Relaxed structures: P63/mmc Zr(10-10) on P63/m Ti3Se4(10-10)

6 cells of Zr(10-10) on 3 of Ti3Se4(10-10), with [1-210] along [1-210]; the film is strained by +4.1% and +1.5% in the plane and −1.7% along its normal. The learned potential PET-MAD placed the film on the substrate, for up to three pairs of terminations. DFT then relaxed up to 6 Å on each side of the interface, with the rest of the substrate held and the rest of the film rigid, and the same atoms of each slab alone.

The interface (Se48Ti36Zr60), relaxed in r2SCAN+rVV10:
144
Lattice="0 9.8573 0 -10.704 0 0 0 0 43.2" pbc="T T F"
Ti -8.022 5.456 7.457
Ti -4.454 5.456 7.457
Ti -0.886 5.456 7.457
Se -8.029 3.107 7.715
Se -4.461 3.107 7.715
Se -0.893 3.107 7.715
Se -9.808 6.734 8.567
Se -6.24 6.734 8.567
Se -2.672 6.734 8.567
Ti -9.81 4.183 9.267
Ti -6.242 4.183 9.267
Ti -2.674 4.183 9.267
Se -9.814 1.992 10.747
Se -6.246 1.992 10.747
Se -2.678 1.992 10.747
Se -8.029 4.961 11.033
Se -4.461 4.961 11.033
Se -0.893 4.961 11.033
Se -8.028 8.645 11.179
Se -4.46 8.645 11.179
Se -0.892 8.645 11.179
Ti -9.81 6.846 11.261
Ti -6.242 6.846 11.261
Ti -2.674 6.846 11.261
Ti -8.028 1.151 12.334
Ti -4.46 1.151 12.334
Ti -0.892 1.151 12.334
Ti -9.812 3.812 12.537
Ti -6.244 3.812 12.537
Ti -2.676 3.812 12.537
Se -9.812 6.175 13.715
Se -6.244 6.175 13.715
Se -2.676 6.175 13.715
Ti -8.028 7.984 13.656
Ti -4.46 7.984 13.656
Ti -0.892 7.984 13.656
Se -9.812 0 13.864
Se -6.244 0 13.864
Se -2.676 0 13.864
Se -8.028 2.958 14.133
Se -4.46 2.958 14.133
Se -0.892 2.958 14.133
Ti -8.028 0.756 15.59
Ti -4.46 0.756 15.59
Ti -0.892 0.756 15.59
Se -8.028 8.146 16.291
Se -4.46 8.146 16.291
Se -0.892 8.146 16.291
Se -9.812 1.712 17.128
Se -6.244 1.712 17.128
Se -2.676 1.712 17.128
Ti -9.812 9.101 17.829
Ti -6.244 9.101 17.829
Ti -2.676 9.101 17.829
Se -9.812 6.839 19.267
Se -6.215 6.886 19.309
Se -2.705 6.887 19.309
Se -8.004 0.034 19.529
Se -0.916 0.034 19.53
Se -4.46 0.027 19.565
Se -8.011 3.749 19.611
Se -0.909 3.749 19.611
Ti -9.812 1.933 19.703
Se -4.46 3.753 19.677
Ti -6.227 1.926 19.826
Ti -2.693 1.925 19.824
Ti -7.997 6.08 20.906
Ti -4.46 6.102 20.95
Ti -0.922 6.08 20.907
Ti -9.81 8.737 20.926
Ti -6.253 8.746 21.049
Ti -2.668 8.747 21.049
Ti -8.126 3.155 22.042
Ti -0.791 3.154 22.041
Se -9.81 1.251 22.096
Ti -4.461 3.106 22.113
Se -6.254 1.316 22.354
Se -2.666 1.317 22.352
Se -9.812 5.006 22.51
Se -6.224 4.876 22.579
Se -2.695 4.873 22.578
Se -8.136 7.918 22.632
Se -0.783 7.92 22.63
Se -4.46 8.029 22.709
Zr -6.819 9.391 24.398
Zr -2.098 9.393 24.398
Zr -7.673 6.017 24.512
Zr -1.244 6.018 24.508
Zr -6.984 2.847 24.572
Zr -1.935 2.846 24.572
Zr -9.81 1.22 24.745
Zr -4.458 1.509 24.85
Zr -4.457 4.761 24.883
Zr -9.81 8.282 25.023
Zr -9.811 3.995 25.088
Zr -4.452 7.657 25.396
Zr -7.256 1.119 27.023
Zr -1.645 1.116 27.023
Zr -7.027 4.564 27.073
Zr -1.871 4.562 27.072
Zr -7.083 7.74 27.08
Zr -1.814 7.745 27.081
Zr -9.799 6.121 27.514
Zr -4.449 2.858 27.695
Zr -4.449 9.584 27.66
Zr -9.802 2.873 27.874
Zr -9.8 9.333 27.891
Zr -4.448 6.195 27.967
Zr -7.126 2.82 29.716
Zr -1.774 2.82 29.716
Zr -7.126 6.106 29.716
Zr -1.774 6.106 29.716
Zr -7.126 9.392 29.716
Zr -1.774 9.392 29.716
Zr -9.801 1.182 30.597
Zr -4.449 1.182 30.597
Zr -9.801 4.467 30.597
Zr -4.449 4.467 30.597
Zr -9.801 7.753 30.597
Zr -4.449 7.753 30.597
Zr -7.129 1.175 32.501
Zr -1.777 1.175 32.501
Zr -7.129 4.461 32.501
Zr -1.777 4.461 32.501
Zr -7.129 7.747 32.501
Zr -1.777 7.747 32.501
Zr -9.807 2.819 33.281
Zr -4.455 2.819 33.281
Zr -9.807 6.104 33.281
Zr -4.455 6.104 33.281
Zr -9.807 9.39 33.281
Zr -4.455 9.39 33.281
Zr -7.129 2.812 35.121
Zr -1.777 2.812 35.121
Zr -7.129 6.098 35.121
Zr -1.777 6.098 35.121
Zr -7.129 9.384 35.121
Zr -1.777 9.384 35.121
Zr -9.81 1.172 35.829
Zr -4.458 1.172 35.829
Zr -9.81 4.458 35.829
Zr -4.458 4.458 35.829
Zr -9.81 7.743 35.829
Zr -4.458 7.743 35.829

The strained slab of P63/mmc Zr(10-10) alone (Zr60), relaxed in r2SCAN+rVV10:
60
Lattice="0 9.8573 0 -10.704 0 0 0 0 25.6" pbc="T T F"
Zr -7.997 2.827 7.235
Zr -2.642 2.819 7.226
Zr -7.995 6.109 7.226
Zr -2.643 6.107 7.236
Zr -7.996 9.396 7.237
Zr -2.642 9.395 7.224
Zr -10.392 1.183 7.683
Zr -5.03 1.179 7.68
Zr -10.386 4.471 7.679
Zr -5.035 4.464 7.683
Zr -10.385 7.752 7.68
Zr -5.033 7.753 7.682
Zr -7.134 1.183 9.662
Zr -1.787 1.178 9.665
Zr -7.137 4.471 9.665
Zr -1.784 4.46 9.662
Zr -7.136 7.747 9.663
Zr -1.784 7.757 9.662
Zr -9.741 2.824 10.318
Zr -4.389 2.824 10.32
Zr -9.742 6.11 10.319
Zr -4.387 6.109 10.319
Zr -9.74 9.396 10.317
Zr -4.389 9.395 10.321
Zr -7.122 2.822 12.295
Zr -1.77 2.822 12.295
Zr -7.122 6.108 12.295
Zr -1.77 6.108 12.295
Zr -7.122 9.393 12.295
Zr -1.77 9.393 12.295
Zr -9.798 1.184 13.175
Zr -4.446 1.184 13.175
Zr -9.798 4.469 13.175
Zr -4.446 4.469 13.175
Zr -9.798 7.755 13.175
Zr -4.446 7.755 13.175
Zr -7.126 1.177 15.08
Zr -1.774 1.177 15.08
Zr -7.126 4.463 15.08
Zr -1.774 4.463 15.08
Zr -7.126 7.749 15.08
Zr -1.774 7.749 15.08
Zr -9.803 2.821 15.86
Zr -4.451 2.821 15.86
Zr -9.803 6.106 15.86
Zr -4.451 6.106 15.86
Zr -9.803 9.392 15.86
Zr -4.451 9.392 15.86
Zr -7.126 2.814 17.7
Zr -1.774 2.814 17.7
Zr -7.126 6.1 17.7
Zr -1.774 6.1 17.7
Zr -7.126 9.386 17.7
Zr -1.774 9.386 17.7
Zr -9.806 1.174 18.407
Zr -4.455 1.174 18.407
Zr -9.806 4.46 18.407
Zr -4.455 4.46 18.407
Zr -9.806 7.745 18.407
Zr -4.455 7.745 18.407

The interface (Se48Ti36Zr60), relaxed in r2SCAN+rVV10:
144
Lattice="0 9.8573 0 -10.704 0 0 0 0 43.2" pbc="T T F"
Se -9.812 1.861 7.487
Se -6.244 1.861 7.487
Se -2.676 1.861 7.487
Se -8.029 4.933 7.531
Se -4.461 4.933 7.531
Se -0.893 4.933 7.531
Se -8.03 8.451 7.891
Se -4.462 8.451 7.891
Se -0.894 8.451 7.891
Ti -9.813 6.661 8.253
Ti -6.245 6.661 8.253
Ti -2.677 6.661 8.253
Ti -8.03 0.998 9.035
Ti -4.462 0.998 9.035
Ti -0.894 0.998 9.035
Ti -9.814 3.801 9.117
Ti -6.246 3.801 9.117
Ti -2.678 3.801 9.117
Ti -8.028 7.875 10.412
Ti -4.46 7.875 10.412
Ti -0.892 7.875 10.412
Se -9.814 6.035 10.622
Se -6.246 6.035 10.622
Se -2.678 6.035 10.622
Se -9.814 9.776 10.581
Se -6.246 9.776 10.581
Se -2.678 9.776 10.581
Se -8.031 2.919 10.729
Se -4.463 2.919 10.729
Se -0.895 2.919 10.729
Ti -8.028 0.756 12.284
Ti -4.46 0.756 12.284
Ti -0.892 0.756 12.284
Se -8.028 8.146 12.985
Se -4.46 8.146 12.985
Se -0.892 8.146 12.985
Se -9.812 1.712 13.822
Se -6.244 1.712 13.822
Se -2.676 1.712 13.822
Ti -9.812 9.101 14.523
Ti -6.244 9.101 14.523
Ti -2.676 9.101 14.523
Se -9.812 6.899 15.98
Se -6.244 6.899 15.98
Se -2.676 6.899 15.98
Se -8.028 0 16.249
Se -4.46 0 16.249
Se -0.892 0 16.249
Se -8.028 3.682 16.399
Se -4.46 3.682 16.399
Se -0.892 3.682 16.399
Ti -9.812 1.873 16.457
Ti -6.244 1.873 16.457
Ti -2.676 1.873 16.457
Ti -8.029 6.053 17.578
Ti -4.46 6.06 17.574
Ti -0.891 6.053 17.578
Ti -9.812 8.722 17.784
Ti -6.255 8.723 17.776
Ti -2.665 8.723 17.776
Ti -4.46 3.061 18.848
Se -6.241 1.242 18.923
Se -2.679 1.242 18.923
Se -9.812 1.251 18.937
Ti -8.016 3.061 18.873
Ti -0.904 3.061 18.873
Se -6.251 4.949 19.126
Se -2.669 4.949 19.125
Se -9.812 4.92 19.181
Se -8.034 7.861 19.388
Se -4.46 7.903 19.363
Se -0.886 7.861 19.388
Ti -4.459 5.735 20.873
Ti -8.002 5.612 20.964
Ti -0.919 5.612 20.963
Se -4.459 3.129 21.394
Se -7.963 3.043 21.52
Se -0.96 3.044 21.52
Se -6.242 7.028 22.396
Se -2.68 7.03 22.395
Se -9.812 6.764 22.53
Ti -6.074 4.404 22.731
Ti -2.848 4.406 22.736
Ti -9.814 4.147 22.822
Zr -7.326 2.459 24.169
Zr -1.606 2.455 24.167
Zr -7.014 9.019 24.167
Zr -1.913 9.022 24.169
Zr -7.78 5.88 24.396
Zr -1.141 5.884 24.393
Zr -4.461 6.865 24.564
Zr -4.47 0.7 25.041
Zr -9.822 0.911 25.067
Zr -9.813 7.899 25.099
Zr -4.47 3.85 25.154
Zr -9.819 3.906 25.519
Zr -7.17 0.882 26.82
Zr -1.775 0.883 26.82
Zr -7.095 7.513 26.861
Zr -1.841 7.514 26.86
Zr -7.079 4.134 26.974
Zr -1.86 4.135 26.969
Zr -4.47 9.04 27.634
Zr -4.47 5.796 27.729
Zr -9.822 5.939 27.667
Zr -4.471 2.432 27.764
Zr -9.824 2.475 27.925
Zr -9.824 9.116 27.858
Zr -7.146 2.494 29.632
Zr -1.794 2.494 29.632
Zr -7.146 5.779 29.632
Zr -1.794 5.779 29.632
Zr -7.146 9.065 29.632
Zr -1.794 9.065 29.632
Zr -9.821 0.855 30.513
Zr -4.469 0.855 30.513
Zr -9.821 4.141 30.513
Zr -4.469 4.141 30.513
Zr -9.821 7.427 30.513
Zr -4.469 7.427 30.513
Zr -7.149 0.849 32.417
Zr -1.797 0.849 32.417
Zr -7.149 4.135 32.417
Zr -1.797 4.135 32.417
Zr -7.149 7.421 32.417
Zr -1.797 7.421 32.417
Zr -9.827 2.492 33.197
Zr -4.475 2.492 33.197
Zr -9.827 5.778 33.197
Zr -4.475 5.778 33.197
Zr -9.827 9.064 33.197
Zr -4.475 9.064 33.197
Zr -7.149 2.486 35.037
Zr -1.797 2.486 35.037
Zr -7.149 5.772 35.037
Zr -1.797 5.772 35.037
Zr -7.149 9.058 35.037
Zr -1.797 9.058 35.037
Zr -9.83 0.846 35.744
Zr -4.478 0.846 35.744
Zr -9.83 4.131 35.744
Zr -4.478 4.131 35.744
Zr -9.83 7.417 35.744
Zr -4.478 7.417 35.744

The interface (Se48Ti36Zr60), relaxed in r2SCAN+rVV10:
144
Lattice="0 9.8573 0 -10.704 0 0 0 0 43.2" pbc="T T F"
Se -8.024 3.688 6.742
Se -4.455 3.688 6.742
Se -0.888 3.688 6.742
Ti -9.808 3.926 8.365
Ti -6.24 3.926 8.365
Ti -2.672 3.926 8.365
Se -9.812 1.916 9.802
Se -6.244 1.916 9.802
Se -2.676 1.916 9.802
Se -8.028 5.045 9.963
Se -4.46 5.045 9.963
Se -0.892 5.045 9.963
Se -8.027 8.636 10.171
Se -4.459 8.636 10.171
Se -0.891 8.636 10.171
Ti -9.81 6.875 10.455
Ti -6.242 6.875 10.455
Ti -2.674 6.875 10.455
Ti -8.028 1.135 11.423
Ti -4.46 1.135 11.423
Ti -0.892 1.135 11.423
Ti -9.811 3.797 11.574
Ti -6.243 3.797 11.574
Ti -2.675 3.797 11.574
Ti -8.026 7.988 12.692
Ti -4.458 7.988 12.692
Ti -0.89 7.988 12.692
Se -9.812 6.175 12.781
Se -6.244 6.175 12.781
Se -2.676 6.175 12.781
Se -9.812 0 12.931
Se -6.244 0 12.931
Se -2.676 0 12.931
Se -8.028 2.958 13.2
Se -4.46 2.958 13.2
Se -0.892 2.958 13.2
Ti -8.028 0.756 14.657
Ti -4.46 0.756 14.657
Ti -0.892 0.756 14.657
Se -8.028 8.146 15.358
Se -4.46 8.146 15.358
Se -0.892 8.146 15.358
Se -9.812 1.712 16.195
Se -6.244 1.712 16.195
Se -2.676 1.712 16.195
Ti -9.812 9.101 16.896
Ti -6.244 9.101 16.896
Ti -2.676 9.101 16.896
Se -9.812 6.899 18.353
Se -6.244 6.899 18.353
Se -2.676 6.899 18.353
Se -8.02 0.126 18.558
Se -4.467 0.126 18.557
Se -0.892 0.064 18.594
Ti -9.829 1.937 18.949
Ti -2.659 1.938 18.948
Ti -6.243 1.975 18.903
Se -8.081 3.737 18.87
Se -4.407 3.738 18.87
Se -0.891 3.712 19.071
Ti -8.065 6.093 19.967
Ti -4.423 6.094 19.968
Ti -0.892 6.096 20.024
Ti -9.709 8.803 19.984
Ti -2.779 8.803 19.986
Ti -6.241 8.873 19.964
Se -9.837 1.26 21.432
Se -2.651 1.261 21.431
Se -6.244 1.407 21.397
Ti -8.201 3.174 21.379
Ti -4.287 3.174 21.38
Se -0.891 8.109 21.445
Se -6.245 4.919 21.539
Ti -0.891 3.154 21.641
Se -7.916 8.022 21.574
Se -4.569 8.021 21.579
Se -9.839 5.145 21.842
Se -2.647 5.144 21.842
Ti -7.705 6.071 23.205
Ti -4.784 6.064 23.205
Ti -0.888 6.607 23.488
Zr -6.244 3.06 23.677
Se -9.821 8.527 23.932
Se -2.648 8.537 23.936
Zr -9.096 1.196 24.102
Zr -3.386 1.199 24.104
Zr -9.454 4.201 24.472
Zr -3.026 4.204 24.471
Se -6.24 7.409 24.946
Zr -0.887 2.312 25.814
Zr -8.85 7.098 25.81
Zr -3.629 7.1 25.802
Zr -0.881 9.15 25.831
Zr -6.238 0.275 25.866
Zr -6.236 4.772 25.961
Zr -0.889 5.478 26.112
Zr -8.573 2.313 27.049
Zr -3.907 2.316 27.049
Zr -3.55 9.216 27.65
Zr -8.926 9.214 27.655
Zr -8.939 5.229 27.787
Zr -3.539 5.234 27.787
Zr -6.237 7.229 28.076
Zr -0.885 7.294 28.355
Zr -0.885 0.766 28.585
Zr -0.885 3.789 28.619
Zr -6.238 0.625 28.667
Zr -6.237 3.944 28.664
Zr -8.913 0.612 30.374
Zr -3.561 0.612 30.374
Zr -8.913 3.897 30.374
Zr -3.561 3.897 30.374
Zr -8.913 7.183 30.374
Zr -3.561 7.183 30.374
Zr -6.236 2.259 31.254
Zr -0.884 2.259 31.254
Zr -6.236 5.545 31.254
Zr -0.884 5.545 31.254
Zr -6.236 8.83 31.254
Zr -0.884 8.83 31.254
Zr -8.916 2.253 33.158
Zr -3.564 2.253 33.158
Zr -8.916 5.538 33.158
Zr -3.564 5.538 33.158
Zr -8.916 8.824 33.158
Zr -3.564 8.824 33.158
Zr -6.242 0.61 33.939
Zr -0.89 0.61 33.939
Zr -6.242 3.896 33.939
Zr -0.89 3.896 33.939
Zr -6.242 7.182 33.939
Zr -0.89 7.182 33.939
Zr -8.916 0.604 35.778
Zr -3.564 0.604 35.778
Zr -8.916 3.89 35.778
Zr -3.564 3.89 35.778
Zr -8.916 7.176 35.778
Zr -3.564 7.176 35.778
Zr -6.245 2.249 36.486
Zr -0.893 2.249 36.486
Zr -6.245 5.535 36.486
Zr -0.893 5.535 36.486
Zr -6.245 8.821 36.486
Zr -0.893 8.821 36.486
